Relaxed crystal structures

GeNF (P-3m1), relaxed in vdW-DF-cx:
{"group": "P-3m1", "cell": {"a": 3.078, "c": 9.755}, "sites": [["Ge", "2d", "1/3", "2/3", 0.1937], ["N", "2d", "1/3", "2/3", 0.8624], ["F", "2d", "1/3", "2/3", 0.3706]]}

SnNF (P-3m1), relaxed in vdW-DF-cx:
{"group": "P-3m1", "cell": {"a": 3.603, "c": 8.817}, "sites": [["Sn", "2d", "1/3", "2/3", 0.1538], ["N", "2d", "1/3", "2/3", 0.8916], ["F", "2d", "1/3", "2/3", 0.3709]]}

GeNF (P-3m1), relaxed in vdW-DF-cx:
{"group": "P-3m1", "cell": {"a": 3.074, "c": 20.13}, "sites": [["Ge", "2d", "1/3", "2/3", 0.0942], ["N", "2d", "1/3", "2/3", 0.9331], ["F", "2d", "1/3", "2/3", 0.1799], ["Ge", "2d", "1/3", "2/3", 0.351], ["N", "2d", "1/3", "2/3", 0.6768], ["F", "2d", "1/3", "2/3", 0.4367]]}

SiNF (P-3m1), relaxed in vdW-DF-cx:
{"group": "P-3m1", "cell": {"a": 2.907, "c": 19.685}, "sites": [["Si", "2d", "1/3", "2/3", 0.0978], ["N", "2d", "1/3", "2/3", 0.927], ["F", "2d", "1/3", "2/3", 0.1789], ["Si", "2d", "1/3", "2/3", 0.3537], ["N", "2d", "1/3", "2/3", 0.6714], ["F", "2d", "1/3", "2/3", 0.4348]]}

BeGe3N3F5 (P-31m), relaxed in vdW-DF-cx:
{"group": "P-31m", "cell": {"a": 5.293, "c": 27.109}, "sites": [["F", "2c", "1/3", "2/3", 0], ["Be", "4h", "1/3", "2/3", 0.058], ["F", "6k", 0.4968, 0, 0.0752], ["N", "2e", 0, 0, 0.1777], ["N", "4h", "1/3", "2/3", 0.1785], ["Ge", "6k", 0.3328, 0, 0.1991], ["F", "6k", 0.331, 0, 0.2627], ["N", "6k", 0.6667, 0, 0.3689], ["Ge", "6k", 0.3333, 0, 0.3899], ["F", "6k", 0.3332, 0, 0.4535]]}

LiGe6(BF4)N6F6 (P-3), relaxed in vdW-DF-cx:
{"group": "P-3", "cell": {"a": 5.314, "c": 27.294}, "sites": [["Li", "2d", "1/3", "2/3", 0.0621], ["B", "2d", "1/3", "2/3", 0.94], ["F", "2d", "1/3", "2/3", 0.9917], ["F", "6g", 0.6123, 0.5529, 0.0772], ["N", "2c", 0, 0, 0.1802], ["N", "2d", "1/3", "2/3", 0.1795], ["N", "2d", "1/3", "2/3", 0.8184], ["Ge", "6g", 0.3325, -0.0008, 0.2009], ["F", "6g", 0.3286, -0.0074, 0.2641], ["N", "6g", 0.6667, 0, 0.3699], ["Ge", "6g", 0.3333, 0, 0.3904], ["F", "6g", 0.3332, 0, 0.4536]]}

LiGe6(BF4)N6F6 (P21), relaxed in vdW-DF-cx:
{"group": "P2_1", "cell": {"a": 5.992, "b": 5.242, "c": 21.377, "beta": 95.45}, "sites": [["Ge", "2a", 0.1183, -0.0078, 0.0269], ["Ge", "2a", 0.4, 0.4925, 0.027], ["N", "2a", 0.1361, 0.325, 0.0036], ["N", "2a", 0.3661, 0.8248, 0.0033], ["F", "2a", 0.1391, 0.9715, 0.1085], ["F", "2a", 0.4342, 0.4753, 0.1087], ["Ge", "2a", 0.1929, -0.0022, 0.2606], ["Ge", "2a", 0.4805, 0.5008, 0.2627], ["Ge", "2a", 0.959, 0.4985, 0.2064], ["Ge", "2a", 0.6742, 0, 0.2049], ["N", "2a", 0.2102, 0.3372, 0.2426], ["N", "2a", 0.4459, 0.8352, 0.2388], ["N", "2a", 0.9397, 0.834, 0.227], ["N", "2a", 0.708, 0.3328, 0.2283], ["F", "2a", 0.1928, 0.9466, 0.3406], ["F", "2a", 0.5386, 0.4831, 0.3429], ["F", "2a", 0.9476, 0.4661, 0.1251], ["F", "2a", 0.6356, 0.9766, 0.1234], ["Li", "2a", 0.2288, 0.9922, 0.4517], ["B", "2a", 0.7375, 0.9958, 0.4651], ["F", "2a", 0.9126, 0.064, 0.4284], ["F", "2a", 0.5305, 1.0512, 0.431], ["F", "2a", 0.7585, 0.1371, 0.522], ["F", "2a", 0.7504, 0.7325, 0.4786]]}
